Relaxed surfaces of Sr4Ru3O10 (Cmce)

Miller indices refer to the conventional cell with roughly a = 28.7 Å, b = 5.5 Å, c = 5.5 Å. A slab's termination, or an adsorbate's site, needn't be the most stable one. Unless it was free, the lattice is the bulk crystal's, which may come from another functional.

A (100) slab (20 O, 6 Ru and 8 Sr atoms, net moment 12 μB), relaxed in r2SCAN:
34
Lattice="5.5092 0 0 0 5.5094 0 0 0 27.4777" pbc="T T F"
O 2.755 0 7.708
O 0 2.755 7.708
Sr 0 0 7.899
Sr 2.755 2.755 7.899
Ru 2.755 0 9.705
O 4.368 1.141 9.731
O 1.614 1.614 9.731
Ru 0 2.755 9.705
O 3.896 3.896 9.731
O 1.141 4.368 9.731
Sr 0 0 11.753
O 2.755 0 11.757
O 0 2.755 11.757
Sr 2.755 2.755 11.753
Ru 2.755 0 13.739
O 1.128 1.128 13.739
O 3.883 1.627 13.739
Ru 0 2.755 13.739
O 1.627 3.883 13.739
O 4.381 4.381 13.739
Sr 0 0 15.724
O 2.755 0 15.72
O 0 2.755 15.72
Sr 2.755 2.755 15.724
O 4.368 1.141 17.746
O 1.614 1.614 17.746
O 3.896 3.896 17.746
O 1.141 4.368 17.746
Ru 2.755 0 17.772
Ru 0 2.755 17.772
Sr 0 0 19.578
Sr 2.755 2.755 19.578
O 2.755 0 19.769
O 0 2.755 19.769

A (001) slab (40 O, 12 Ru and 16 Sr atoms, net moment 24 μB), relaxed in r2SCAN:
68
Lattice="5.5092 0 0 -2.7546 14.3544 0 0 0 26.0287" pbc="T T F"
O 1.686 0 7.848
O 3.905 4.042 7.819
O 1.15 10.312 7.819
O -0.015 1.941 8.777
Sr 2.791 1.997 8.839
Sr 0.036 12.357 8.839
O 2.74 12.413 8.777
Ru 0.176 0 8.908
Ru -0.153 4.028 8.936
Ru 2.602 10.327 8.936
Sr 2.771 5.919 8.999
Sr 0.017 8.435 8.999
O -0.067 6.017 9.082
O 2.687 8.337 9.082
O 3.903 0 9.933
O 1.605 3.954 9.946
O -1.15 10.401 9.946
O 1.058 0 10.59
O 4.42 3.877 10.597
O 1.666 10.477 10.597
Ru 2.774 0 11.581
O 2.731 1.956 11.593
Ru 2.74 3.997 11.612
O 2.758 6.029 11.611
O 0.004 8.325 11.611
Ru -0.014 10.357 11.612
O -0.023 12.399 11.593
Sr 0.02 1.961 11.711
Sr -0.008 5.844 11.691
Sr 2.747 8.511 11.691
Sr 2.775 12.394 11.711
O 4.41 0 12.746
O 1.18 3.977 12.79
O -1.575 10.378 12.79
O 3.935 3.977 13.239
O 1.18 10.378 13.239
O 1.656 0 13.283
Sr 2.775 1.961 14.317
Sr 2.747 5.844 14.338
Sr -0.008 8.511 14.338
Sr 0.02 12.394 14.317
Ru 0.019 0 14.448
O -0.023 1.956 14.436
Ru -0.014 3.997 14.417
O 0.004 6.029 14.417
O 2.758 8.325 14.417
Ru 2.74 10.357 14.417
O 2.731 12.399 14.436
O 3.813 0 15.439
O 1.666 3.877 15.432
O -1.089 10.477 15.432
O 1.148 0 16.096
O 4.36 3.954 16.083
O 1.605 10.401 16.083
O 2.687 6.017 16.946
O -0.067 8.337 16.946
Sr 0.017 5.919 17.03
Sr 2.771 8.435 17.03
Ru 2.93 0 17.12
Ru 2.602 4.028 17.093
Ru -0.153 10.327 17.093
Sr 0.036 1.997 17.189
Sr 2.791 12.357 17.189
O 2.74 1.941 17.252
O -0.015 12.413 17.252
O 4.441 0 18.181
O 1.15 4.042 18.209
O -1.605 10.312 18.209

A (111) slab (60 O, 18 Ru and 24 Sr atoms, net moment 36 μB), relaxed in r2SCAN with the first 36 atoms held:
102
Lattice="7.7913 0 0 1.9478 14.486 0 0 0 26.9809" pbc="T T F"
Sr 3.896 11.193 11.56
Sr 7.792 11.193 11.56
O 2.313 13.176 11.829
O 5.479 13.176 11.829
Sr 1.948 0.674 12.098
Sr 5.844 0.674 12.098
O 4.172 2.643 12.365
O 7.515 2.643 12.366
Sr 1.948 4.49 12.616
Sr 5.844 4.49 12.616
O 1.948 6.93 12.948
O 5.844 6.93 12.948
O 3.896 8.999 12.949
Ru 1.948 8.929 13.219
Ru 5.844 8.929 13.219
O 7.792 12.964 13.398
O 7.791 8.925 13.497
O 1.948 10.962 13.495
O 5.844 10.962 13.495
Ru 1.948 12.914 13.76
Ru 5.844 12.914 13.76
O 3.896 0.381 14.025
O 7.792 0.381 14.025
O 1.949 2.418 14.022
O 3.896 12.865 14.121
Ru 3.896 2.414 14.3
Ru 7.792 2.414 14.3
O 5.843 2.344 14.57
O 3.896 4.413 14.572
O 7.792 4.413 14.572
Sr 3.896 6.853 14.903
Sr 7.792 6.853 14.903
O 2.224 8.7 15.153
O 5.568 8.7 15.154
Sr 3.896 10.67 15.421
Sr 7.792 10.67 15.421
Sr 7.793 11.878 7.976
O 6.144 13.794 7.987
O 9.44 13.794 7.987
Sr 1.947 1.124 8.433
O 7.914 3.226 8.449
Sr 5.845 1.095 8.482
O 3.773 3.226 8.45
Sr 5.845 4.957 8.931
O 7.794 9.418 8.91
Sr 1.946 4.934 8.968
O 1.972 7.392 9.348
O 5.821 7.395 9.33
Ru 1.937 9.328 9.428
Ru 5.856 9.332 9.424
O 3.896 9.464 9.589
O 1.789 11.428 9.591
O 6.003 11.427 9.589
O 3.896 13.367 9.554
Ru 1.985 13.377 9.831
Ru 5.807 13.377 9.83
O 3.775 0.904 10.164
O 7.912 0.905 10.164
O 5.844 2.861 10.222
O 7.792 13.491 10.186
Ru 3.902 2.928 10.403
Ru 7.785 2.929 10.404
O 1.947 2.971 10.621
O 3.945 4.939 10.677
O 7.742 4.943 10.676
Sr 3.903 7.363 11.037
Sr 7.787 7.375 11.059
O 1.571 9.334 11.318
O 6.219 9.332 11.315
O 6.317 12.677 15.704
O 9.266 12.675 15.703
Sr 1.957 0.083 16.029
Sr 5.844 0.195 16.047
O 0.322 1.935 16.179
O 3.588 1.954 16.19
Sr 1.963 3.942 16.472
Sr 5.814 3.968 16.505
O 2.007 6.409 16.791
O 5.781 6.418 16.797
O 7.791 8.381 16.856
Ru 1.981 8.435 17.128
Ru 5.81 8.438 17.132
O 3.896 8.474 17.292
O 3.897 12.369 17.338
O 1.779 10.46 17.352
O 6.014 10.464 17.354
Ru 1.933 12.5 17.577
Ru 5.862 12.504 17.579
O 5.846 1.884 17.934
O 2.028 14.367 17.968
O 5.766 14.375 17.968
Ru 7.833 1.939 18.071
Ru 3.852 1.955 18.09
O 7.782 3.895 18.11
O 7.793 12.384 18.128
O 3.899 3.92 18.166
O 1.944 1.959 18.434
Sr 7.794 6.306 18.471
Sr 3.889 6.427 18.615
O 1.727 8.005 18.992
O 6.066 8.009 18.993
Sr 7.793 9.968 18.975

A (112) slab (100 O, 30 Ru and 40 Sr atoms, net moment 50 μB), relaxed in r2SCAN with the first 68 atoms held:
170
Lattice="12.3191 0 0 2.4638 14.4072 0 0 0 28.5871" pbc="T T F"
Ru 4.928 3.165 11.912
O 3.342 9.531 11.928
Sr 11.087 4.989 12.069
O 4.928 5.174 12.085
O 9.152 9.516 12.102
O 2.734 13.522 12.067
O 11.087 7.442 12.279
Sr 4.928 7.628 12.295
Ru 11.087 9.452 12.452
O 0.878 3.071 12.61
Sr 4.928 11.465 12.625
O 11.087 11.496 12.627
O 6.688 3.056 12.784
O 13.023 9.455 12.807
Ru 11.087 13.459 12.796
Sr 2.464 1.046 12.967
O 8.624 1.015 12.964
O 6.514 9.44 12.982
Ru 8.624 3.059 13.14
Sr 2.464 4.884 13.296
O 8.624 5.069 13.312
O 10.559 2.995 13.489
O 2.464 7.337 13.507
Sr 8.624 7.522 13.523
O 7.122 13.397 13.524
O 4.05 2.981 13.664
Ru 2.464 9.346 13.679
O 12.82 13.377 13.754
O 2.464 11.39 13.855
Sr 8.624 11.36 13.852
Ru 2.464 13.354 14.023
Sr 6.16 0.941 14.194
O 12.319 0.91 14.192
O 4.427 13.331 14.292
Ru 12.319 2.954 14.367
O 10.734 9.32 14.382
Sr 6.16 4.778 14.524
O 12.319 4.963 14.539
O 10.125 13.311 14.522
O 4.224 9.305 14.557
O 6.16 7.232 14.734
Sr 12.319 7.417 14.75
Ru 6.16 9.241 14.907
O 8.27 2.86 15.064
O 6.16 11.285 15.082
Sr 12.319 11.255 15.079
O 1.76 2.845 15.239
O 8.095 9.244 15.262
Ru 6.16 13.248 15.251
O 3.696 0.805 15.419
Sr 9.856 0.835 15.422
O 1.586 9.229 15.437
Ru 3.696 2.849 15.594
Sr 9.856 4.673 15.751
O 3.696 4.858 15.767
O 5.632 2.785 15.944
O 9.856 7.126 15.962
Sr 3.696 7.312 15.977
O 14.514 13.186 15.979
O 11.441 2.77 16.119
Ru 9.856 9.136 16.134
O 7.892 13.166 16.209
Sr 3.696 11.149 16.307
O 9.856 11.18 16.309
Ru 9.856 13.143 16.478
Sr 1.232 0.73 16.649
O 7.392 0.699 16.646
O 11.819 13.12 16.747
O 10.853 3.492 7.784
Sr 12.348 1.501 8.305
Sr 12.257 5.365 8.602
O 4.661 13.873 8.624
O 1.752 3.481 8.737
O 10.526 13.748 8.851
O 12.203 7.804 8.987
O 12.362 11.697 9.04
O 2.074 9.627 9.075
Ru 12.555 9.739 9.107
Sr 6.1 11.822 9.178
Ru 12.301 13.63 9.247
O 10.009 1.244 9.291
O 14.335 13.679 9.317
Ru 10.007 3.35 9.421
Sr 3.65 1.277 9.499
O 8.243 9.815 9.485
Sr 3.69 5.124 9.745
O 9.952 5.337 9.74
O 7.679 13.697 9.654
Sr 9.802 7.814 9.949
Ru 3.689 9.481 10.005
O 5.673 3.363 10.073
O 3.638 7.523 10.062
Sr 9.761 11.743 10.144
O 3.821 11.657 10.219
Ru 3.699 13.602 10.241
O 5.633 9.565 10.309
Sr 7.368 1.208 10.446
O 11.625 3.192 10.44
O 1.229 1.215 10.479
O 11.267 9.738 10.517
Ru 1.247 3.268 10.649
O 1.248 5.274 10.833
Sr 7.387 5.055 10.978
O 8.928 3.144 11.135
O 3.142 3.179 11.092
Sr 13.628 7.683 11.117
Ru 7.409 9.506 11.142
O 7.5 7.527 11.163
O 12.189 13.576 11.153
O 5.436 13.624 11.28
O 7.328 11.578 11.399
Sr 13.67 11.566 11.432
Ru 7.403 13.565 11.549
O 4.951 1.129 11.713
Sr 11.101 1.138 11.803
O 9.362 13.551 11.814
Ru 7.416 2.729 16.819
O 5.739 9.139 16.847
Sr 1.169 4.532 17.036
O 7.424 4.736 16.996
O 11.591 9.064 17.034
O 5.318 13.114 17.016
Sr 7.325 7.202 17.14
O 1.231 6.987 17.207
O 3.296 2.525 17.443
Ru 13.529 9.014 17.388
Sr 7.215 11.062 17.514
O 13.556 11.054 17.536
O 3.148 9.002 17.744
O 9.167 2.622 17.775
O 8.798 9.045 17.792
Ru 13.522 13.064 17.796
Sr 4.792 0.615 17.85
O 11 0.6 17.867
Ru 11.155 2.666 18.052
Sr 4.852 4.42 18.178
O 11.018 4.659 18.16
O 6.336 2.462 18.423
O 4.931 6.927 18.435
O 9.716 12.961 18.448
Sr 11.035 7.142 18.485
O 2.94 12.922 18.644
O 0.624 2.584 18.696
Ru 4.89 8.983 18.698
Sr 11.119 10.898 18.761
O 4.762 11.004 18.822
Sr 8.667 0.471 19.116
Ru 4.864 13.022 19.12
O 2.39 0.546 19.238
O 2.501 4.486 19.264
O 13.162 8.829 19.262
Ru 2.455 2.543 19.382
Sr 8.558 4.444 19.365
Sr 2.488 6.967 19.44
O 12.627 12.764 19.431
O 6.618 8.957 19.533
O 8.453 6.947 19.551
Ru 8.629 8.969 19.678
Sr 2.452 10.731 19.775
O 8.59 10.96 19.781
Ru 8.367 12.88 19.863
O 6.507 12.856 20.026
O 6.158 0.326 20.127
O 4.215 2.494 20.098
O 10.38 8.872 20.163
Ru 6.179 2.46 20.319
O 6.243 4.461 20.327
O 4.001 8.629 20.371
Sr 6.109 6.847 20.618
O 7.976 2.374 20.663

A (312) slab (100 O, 30 Ru and 40 Sr atoms, net moment 58 μB), relaxed in r2SCAN with the first 65 atoms held:
170
Lattice="12.3191 0 0 -4.9277 14.8225 0 0 0 28.0117" pbc="T T F"
Sr 4.928 4.747 11.736
O 6.513 2.809 11.783
O -1.232 4.927 11.782
O 2.464 0.68 11.961
Sr 8.623 0.709 11.968
O 3.168 9.336 12.011
O 5.197 13.469 11.954
O 8.977 9.292 12.18
Sr 7.391 11.349 12.163
O 1.232 11.378 12.171
O 4.928 7.131 12.35
Sr -1.232 7.311 12.396
Ru 2.464 2.667 12.472
Ru 1.232 13.287 12.662
Sr 8.623 4.44 12.929
Ru 4.928 9.084 12.852
O 2.464 4.619 12.975
O 10.734 2.459 13.144
Sr 0 0.402 13.161
O 6.16 0.373 13.154
O 4.224 2.415 13.314
Sr -1.232 11.042 13.356
O 4.928 11.071 13.364
O -2.733 13.104 13.371
O 8.623 6.824 13.543
O 0.878 8.942 13.541
Sr 2.464 7.004 13.589
O 2.964 13.047 13.594
Ru 6.16 2.359 13.665
O 6.688 8.898 13.711
Ru 4.928 12.98 13.855
O 8.095 2.238 14
Ru 8.623 8.777 14.045
Sr 0 4.132 14.122
O 6.891 12.912 14.116
O 1.586 2.195 14.169
O 6.16 4.312 14.168
O 9.855 0.065 14.347
O 0.27 12.855 14.34
Sr 3.696 0.095 14.354
O -1.76 8.722 14.397
Sr 2.464 10.734 14.549
O 4.05 8.678 14.566
O 8.623 10.764 14.557
O 0 6.517 14.736
Sr 6.16 6.697 14.782
Ru 9.855 2.052 14.858
Ru -3.696 12.672 15.048
Ru 0 8.47 15.238
Sr 3.696 3.825 15.315
O 9.855 4.005 15.361
O 5.806 1.844 15.53
O -3.696 14.581 15.54
Sr 2.464 14.61 15.547
O 11.616 1.801 15.7
Sr 6.16 10.427 15.742
O 0 10.457 15.75
O 4.658 12.49 15.757
O 3.696 6.21 15.929
O 8.27 8.328 15.928
Sr 9.855 6.39 15.975
O -1.963 12.432 15.98
Ru 1.232 1.745 16.051
O 1.76 8.284 16.097
Ru 0 12.365 16.241
O -0.738 6.03 7.879
Ru 0.106 4.467 8.17
Sr 6.284 5.695 8.308
O 1.802 3.792 8.356
O 8.154 3.886 8.384
Sr 9.684 1.637 8.581
O 7.084 14.38 8.605
O 2.309 12.384 8.724
O 3.825 5.767 8.773
O 4.406 10.048 8.8
O -1.619 10.288 8.805
Sr -3.766 12.288 8.799
O 0.554 14.352 8.816
Sr -0.248 8.276 8.921
Ru 3.599 3.959 9.088
O 6.099 7.924 9.081
O -0.934 3.292 9.238
Ru 2.319 14.134 9.187
Ru 6.122 9.852 9.344
O 4.405 14.138 9.325
O 5.514 3.621 9.387
O 8.108 9.917 9.548
O 7.456 1.348 9.579
Sr 9.744 5.358 9.574
O -2.213 14.045 9.614
Sr 1.164 1.213 9.69
Sr 0.012 11.972 9.714
O 1.561 9.739 9.79
O 6.272 11.967 9.795
Sr 3.622 8.032 9.878
Ru 7.341 3.311 10.022
O -2.39 7.747 10.099
Ru 6.131 13.876 10.161
Ru -2.478 9.714 10.409
O 3.225 2.869 10.598
O 7.347 5.285 10.614
Sr 4.952 0.992 10.73
O 11.019 0.981 10.72
Sr 3.724 11.627 10.689
Sr 1.215 5.064 10.825
O 9.141 3.084 10.861
O -2.554 11.677 10.995
O 2.274 13.761 11.044
Ru 11.074 2.959 11.249
O 1.197 7.421 11.172
O 5.875 9.66 11.225
O -4.438 13.716 11.182
Sr 7.393 7.641 11.252
O -0.71 9.532 11.334
Ru -2.464 13.609 11.44
O 0.677 2.816 11.608
Ru 1.232 9.407 11.618
O -0.493 13.509 11.69
O 3.176 1.602 16.367
O 8.896 1.489 16.482
Sr 7.384 3.514 16.469
O 1.259 3.728 16.514
Ru 3.69 8.154 16.457
O 1.99 12.258 16.516
O 7.539 12.229 16.651
Sr -2.467 10.033 16.839
O 0.045 14.262 16.791
O 5.633 8.057 16.853
Sr 0.992 6.079 16.994
O -0.782 8.071 16.959
O 3.762 10.147 16.978
Sr 6.12 14.321 17.044
O 7.457 5.888 17.121
Ru 4.943 1.437 17.318
Ru 3.706 12.085 17.547
O 4.864 3.403 17.597
Ru 7.427 7.872 17.706
Sr 11.135 3.168 17.761
O 0.89 1.421 17.882
O 3.574 13.989 17.944
Sr -2.531 14.161 17.876
Sr 1.316 9.808 18.082
O 7.346 9.823 18.145
O 6.666 1.212 18.189
Sr 5.043 5.797 18.158
O -0.143 11.791 18.163
O -1.303 5.62 18.331
Ru 8.658 1.294 18.363
O 9.241 7.706 18.446
O 5.46 11.831 18.409
O 3.349 7.822 18.466
Ru 7.495 11.84 18.547
O 8.698 3.233 18.617
O -2.816 11.756 18.603
Sr 2.688 2.924 18.759
O 4.048 0.928 18.899
O 10.38 1.118 18.887
Ru -1.197 7.538 18.939
Sr 5.067 9.51 19.118
O 2.789 11.539 19.099
O 7.599 13.547 19.077
Sr 1.261 13.634 19.06
Sr 8.628 5.498 19.317
O 6.622 7.286 19.332
O 0.651 7.439 19.459
Ru 2.305 6.656 19.569
O -1.156 9.488 19.579
Ru -1.349 11.303 19.677
O 3.23 5.136 19.836
O -0.585 12.458 20.736

A (021) slab (100 O, 30 Ru and 40 Sr atoms, net moment 44.2 μB), relaxed in r2SCAN with the first 65 atoms held:
170
Lattice="12.3193 0 0 -6.1596 14.3544 0 0 0 27.5159" pbc="T T F"
O 2.993 3.988 11.543
O -3.167 10.366 11.543
Ru 4.927 0 11.896
O 4.927 1.971 11.896
Sr 11.087 2.001 11.896
Ru 4.927 4.022 11.896
Sr -1.232 5.853 11.896
O 4.927 6.039 11.896
O -1.232 8.316 11.896
Sr 4.927 8.501 11.896
Ru -1.232 10.332 11.896
O -1.232 12.384 11.896
Sr 4.927 12.353 11.896
O 6.862 3.988 12.25
O 0.703 10.366 12.25
O 0.354 3.988 12.424
O 6.513 10.366 12.424
O 0.962 0 12.628
O 6.66 0 12.859
Ru 8.623 0 13.128
Sr 2.464 2.001 13.128
O 8.623 1.971 13.128
Ru 8.623 4.022 13.128
Sr 2.464 5.853 13.128
O 8.623 6.039 13.128
O 2.464 8.316 13.128
Sr 8.623 8.501 13.128
Ru 2.464 10.332 13.128
Sr -3.696 12.353 13.128
O 2.464 12.384 13.128
O 10.587 0 13.398
O 3.965 0 13.629
O 4.573 3.988 13.832
O -1.586 10.366 13.832
O 10.384 3.988 14.006
O 4.225 10.366 14.006
Ru 0 0 14.36
O 0 1.971 14.36
Sr 6.159 2.001 14.36
Ru 0 4.022 14.36
Sr 6.159 5.853 14.36
O 0 6.039 14.36
O 6.159 8.316 14.36
Sr 0 8.501 14.36
Ru 6.159 10.332 14.36
Sr 0 12.353 14.36
O 6.159 12.384 14.36
O 1.935 3.988 14.714
O -4.225 10.366 14.714
O 7.745 3.988 14.888
O 1.586 10.366 14.888
O 8.354 0 15.091
O 1.732 0 15.322
Ru 3.695 0 15.592
O 3.695 1.971 15.592
Sr 9.855 2.001 15.592
Ru 3.695 4.022 15.592
Sr -2.464 5.853 15.592
O 3.695 6.039 15.592
O -2.464 8.316 15.592
Sr 3.695 8.501 15.592
Ru -2.464 10.332 15.592
O -2.464 12.384 15.592
Sr 3.695 12.353 15.592
O 5.659 0 15.862
O 10.915 0 7.704
O 4.496 0 7.935
Ru 6.269 0 8.324
O 8.286 4.087 8.291
O 2.127 10.268 8.291
Sr -0.02 1.878 8.432
O 6.196 2.068 8.396
O 0.037 12.286 8.396
Sr 6.139 12.476 8.432
O 8.174 0 8.548
Ru 6.433 3.982 8.526
Sr 0.049 6.03 8.489
Sr 6.209 8.324 8.489
Ru 0.273 10.372 8.526
O 6.163 5.926 8.613
O 0.003 8.428 8.613
O 1.594 0 8.748
O 2.012 4.055 8.815
O -4.147 10.299 8.815
Ru 9.879 4.048 9.249
Ru 3.719 10.306 9.249
Ru 9.881 0 9.259
Sr 3.697 1.913 9.338
Sr -2.462 12.442 9.338
O 9.984 1.992 9.442
O 3.824 12.362 9.442
O -2.27 6.072 9.453
O 3.89 8.282 9.453
Sr 3.733 5.833 9.551
Sr -2.427 8.522 9.551
O -0.512 4.004 9.755
O 5.648 10.351 9.755
O 5.101 3.905 9.94
O -1.059 10.45 9.94
O 6.074 0 10.299
O 11.628 0 10.336
Ru 1.272 0 10.645
O 1.25 1.984 10.644
Ru 1.271 4.014 10.613
O 1.273 6.061 10.644
O 7.433 8.294 10.644
Ru 7.431 10.34 10.613
O -4.91 12.37 10.644
Sr 7.538 1.958 10.699
Sr 7.594 5.835 10.712
Sr 1.434 8.519 10.712
Sr 1.378 12.396 10.699
O 3.23 0 10.894
O 8.992 0 11.192
O 9.408 4 11.338
O 3.248 10.354 11.338
O 11.451 0 16.116
O -0.424 3.968 16.293
O 5.736 10.387 16.293
O 5.428 4.005 16.511
O -0.731 10.35 16.511
Sr 1.036 1.987 16.808
Sr 1.169 5.828 16.823
O 7.406 6.053 16.823
O 1.246 8.301 16.823
Sr 7.328 8.527 16.823
Sr -5.123 12.368 16.808
Ru 7.338 0 16.894
O 7.36 1.992 16.87
Ru 7.37 4.047 16.857
Ru 1.21 10.307 16.857
O 1.201 12.362 16.87
O 2.647 3.807 17.234
O 9.323 3.968 17.192
O 3.163 10.386 17.192
O -3.513 10.547 17.234
O 3.53 0 17.596
O 9.069 0 17.886
O -1.338 6.039 17.96
O 4.821 8.316 17.96
Sr 4.929 2.028 18.07
O 10.966 1.982 18.087
Sr 4.936 5.787 18.144
Sr -1.224 8.567 18.144
Sr -1.23 12.326 18.07
O 4.807 12.373 18.087
Ru 11.054 0 18.213
Ru -1.242 4.064 18.202
Ru 4.918 10.291 18.202
O 6.486 0 18.612
O 7.022 4.109 18.742
O 0.862 10.245 18.742
O 0.498 4.061 18.871
O 6.657 10.293 18.871
Ru 2.241 0 19.014
O 2.557 5.943 18.967
O -3.603 8.411 18.967
O 0.375 0 19.143
O 2.367 1.887 19.141
Sr 8.63 2.191 19.067
Ru 2.433 3.974 19.139
Sr 8.716 5.968 19.088
Sr 2.557 8.387 19.088
Ru -3.727 10.381 19.139
Sr 2.471 12.164 19.067
O -3.792 12.468 19.141
O 4.179 3.884 19.605
O -1.98 10.47 19.605
O 10.097 4.075 19.776
O 3.937 10.28 19.776

A (112) slab (100 O, 30 Ru and 40 Sr atoms, net moment 54 μB), relaxed in r2SCAN with the first 63 atoms held:
170
Lattice="12.3191 0 0 2.4638 14.4072 0 0 0 27.5163" pbc="T T F"
Sr 3.696 5.2 11.539
O 7.661 13.732 11.537
O 9.855 5.385 11.555
O 1.76 9.726 11.572
O 3.696 7.653 11.749
Sr 9.855 7.838 11.765
Ru 3.696 9.662 11.922
O 5.806 3.282 12.08
O 3.696 11.706 12.097
Sr 9.855 11.676 12.095
O 11.616 3.267 12.254
O 5.632 9.666 12.277
Ru 3.696 13.67 12.266
O 1.232 1.226 12.434
Sr 7.392 1.257 12.437
O 11.441 9.651 12.452
Ru 1.232 3.27 12.61
Sr 7.392 5.094 12.766
O 1.232 5.279 12.782
O 3.168 3.206 12.959
O 7.392 7.548 12.977
Sr 13.551 7.733 12.993
O 12.05 13.607 12.994
O 8.977 3.191 13.134
Ru 7.392 9.557 13.149
O 5.428 13.588 13.224
O 7.392 11.601 13.325
Sr 13.551 11.571 13.322
Ru 7.392 13.564 13.493
O 4.928 1.121 13.662
Sr 11.087 1.151 13.664
Ru 4.928 3.165 13.837
O 9.355 13.541 13.762
O 3.342 9.531 13.852
Sr 11.087 4.989 13.994
O 4.928 5.174 14.01
O 9.152 9.516 14.027
O 2.734 13.522 13.992
O 11.087 7.442 14.204
Sr 4.928 7.628 14.22
Ru 11.087 9.452 14.377
O 0.878 3.071 14.535
Sr 4.928 11.465 14.549
O 11.087 11.496 14.552
O 6.688 3.056 14.709
O 13.023 9.455 14.732
Ru 11.087 13.459 14.721
Sr 2.464 1.046 14.892
O 8.624 1.015 14.889
O 6.514 9.44 14.907
Ru 8.624 3.059 15.064
Sr 2.464 4.884 15.221
O 8.624 5.069 15.237
O 10.559 2.995 15.414
O 2.464 7.337 15.432
Sr 8.624 7.522 15.447
O 7.122 13.397 15.449
O 4.05 2.981 15.589
Ru 2.464 9.346 15.604
O 12.82 13.377 15.679
O 2.464 11.39 15.779
Sr 8.624 11.36 15.777
Ru 2.464 13.354 15.948
O 10.733 5.807 7.834
O 0.728 3.353 7.908
Ru 11.455 4.151 8.014
O 9.61 14.041 8.114
Sr 4.88 5.541 8.212
O 6.729 3.851 8.318
Sr 11.071 8.158 8.341
O 3.219 13.9 8.255
O 6.975 9.777 8.367
O 4.833 8.006 8.474
Ru 5.119 9.95 8.553
O 5.02 11.883 8.614
Sr 11.012 12.145 8.679
Ru 4.991 13.904 8.705
O 2.532 1.517 8.761
O 13.065 9.876 8.84
O 6.919 13.951 8.832
Sr 8.463 1.547 8.856
Ru 2.429 3.416 8.948
O 2.495 5.435 9.069
O 12.636 13.987 9.134
Sr 8.577 5.397 9.171
O 10.424 3.258 9.34
Ru 8.599 9.868 9.323
O 8.79 7.84 9.362
Sr 2.437 8.007 9.452
O 8.643 11.892 9.642
Sr 2.388 11.96 9.578
Ru 8.584 13.879 9.662
Sr 12.284 1.303 9.794
O 4.248 3.552 9.779
O 10.535 9.954 9.874
O 3.838 9.937 9.963
O 6.264 1.445 10.08
Ru 6.178 3.475 10.109
O 6.143 5.535 10.364
O 12.306 7.736 10.486
O 1.381 3.346 10.599
O 8.083 3.439 10.575
Sr 12.287 5.308 10.584
Sr 6.34 7.958 10.577
O 4.77 13.839 10.626
Ru 12.343 9.793 10.654
O 10.368 13.746 10.725
O 12.368 11.814 10.837
Sr 6.267 11.806 10.928
Ru 12.323 13.799 11.016
O 9.829 1.32 11.231
Sr 3.804 1.386 11.183
O 14.295 13.761 11.285
Ru 9.858 3.341 11.373
O 8.179 9.736 11.381
Sr 6.142 0.949 16.05
O 12.286 0.902 16.208
Ru 12.307 2.958 16.319
O 10.709 9.334 16.303
O 4.447 13.341 16.264
O 9.984 13.318 16.4
Sr 6.111 4.742 16.458
O 12.319 4.972 16.458
O 4.219 9.273 16.497
O 6.202 7.206 16.687
Sr 12.322 7.431 16.665
Ru 6.171 9.222 16.863
Sr 12.239 11.241 16.888
O 8.267 2.848 16.989
O 6.176 11.267 17.048
O 1.757 2.817 17.077
O 8.126 9.293 17.217
O 3.698 0.797 17.347
Sr 9.866 0.968 17.257
Ru 6.159 13.24 17.252
O 13.918 9.536 17.381
Sr 9.874 4.695 17.525
Ru 3.653 2.869 17.552
O 3.62 4.851 17.599
O 5.625 2.617 17.828
O 9.766 7.157 17.769
Sr 3.742 7.324 17.962
O 2.298 13.057 17.971
O 11.551 2.869 18.105
Ru 9.908 9.107 18.176
Sr 3.768 11.043 18.272
O 9.864 11.213 18.269
O 7.903 13.188 18.332
Ru 9.938 13.215 18.346
O 11.958 13.223 18.393
Sr 1.263 0.656 18.532
O 7.42 0.661 18.693
O 7.572 4.785 18.725
O 1.373 6.995 18.734
O 5.807 9.048 18.744
Sr 1.356 4.571 18.767
O 11.658 8.967 18.831
Ru 7.245 2.928 18.875
Sr 7.527 7.209 18.963
O 5.319 13.085 18.969
Ru 13.565 8.921 19.179
Sr 7.473 10.913 19.217
O 3.051 2.57 19.339
Ru 13.413 12.815 19.518
Sr 4.922 0.891 19.597
O 2.968 8.993 19.698
O 8.95 8.996 19.766
O 13.454 11.042 19.787
O 14.219 14.082 20.406
O 6.586 2.577 20.478
